MgAg2SnTe3Se (Cm)

This crystal was derived from MgAg2SnTe4 (I-42m; itself a constructed crystal) by replacing 25% of the Te by Se in an ordered pattern.

How was it computed?
We optimised the atoms and lattice with plane-wave HSE06 in VASP, keeping the symmetry. For comparison we relaxed it with r2SCAN (VASP) and the machine-learned potential SevenNet-l3i5.

Computing times, on virtual CPUs of a shared Intel Xeon server
Method | k-points | One run
HSE06 (VASP) | 3×3×3 | 7.4 min on 8 CPUs
r2SCAN (VASP) | 6×6×6 | 3.8 min on 4 CPUs
LMBJ (VASP) | 6×6×6 | 5.8 min on 2 CPUs
HSE12s (VASP) | 3×3×3 | 6 min on 8 CPUs
SevenNet-l3i5 | n/a | under 1 s on 1 CPU
One run is the wall time to compute the 8-atom cell from scratch, at fixed geometry with those k-points, plus any analysis of its bands, orbitals and charges, which differs between methods. Semilocal runs correct the energies, forces and stresses of HSE06 (VASP) for a coarse k-mesh, and a single run's time leaves them out.

Spin-orbit coupling is left out of the properties listed below, though the crystal holds Te. The HSE06 k-mesh is coarse, which can put its gap about 0.05 eV off.

Where are the atoms?
The crystal is monoclinic (Cm). Its primitive cell in POSCAR format:
MgAg2SnTe3Se
1.0
-3.1193 3.1193 6.4381
3.1471 -3.1471 6.4661
3.159 3.1868 -6.4521
Mg Ag Sn Se Te
1 2 1 1 3
Direct
0.0046 0.9802 0
0.2422 0.743 0.4746
0.7675 0.2684 0.5254
0.4905 0.5063 0
0.1359 0.6244 0
0.3732 0.3755 0.5012
0.614 0.1278 0
0.8721 0.8744 0.4988

What does the calculation predict?
Property | HSE06 | r2SCAN | SevenNet-l3i5
Band gap (eV) | 0.82 | 0.32 | n/a
Formation energy (eV/atom) | −0.466 | −0.426 | −0.365
Volume per atom (Å³) | 32.07 | 31.94 | 32.91
Bulk modulus (GPa) | n/a | n/a | 37

In HSE06 the gap is direct; the valence edge is mainly Te p and Ag d; the conduction edge is mainly Te p, Sn s and Te s. Local-orbital LDA in the program SIESTA disagrees on the band gap, giving 0.00 eV. PBEsol in the program VASP disagrees on the band gap, giving 0.04 eV.

What is known of its stability?
At 0 K, SevenNet-l3i5 finds no imaginary vibration in a supercell of 64 atoms. Its HSE06 energy of mixing from MgAg2SnTe4 and MgAg2SnSe4 in the I-42m structure is +6 meV/atom.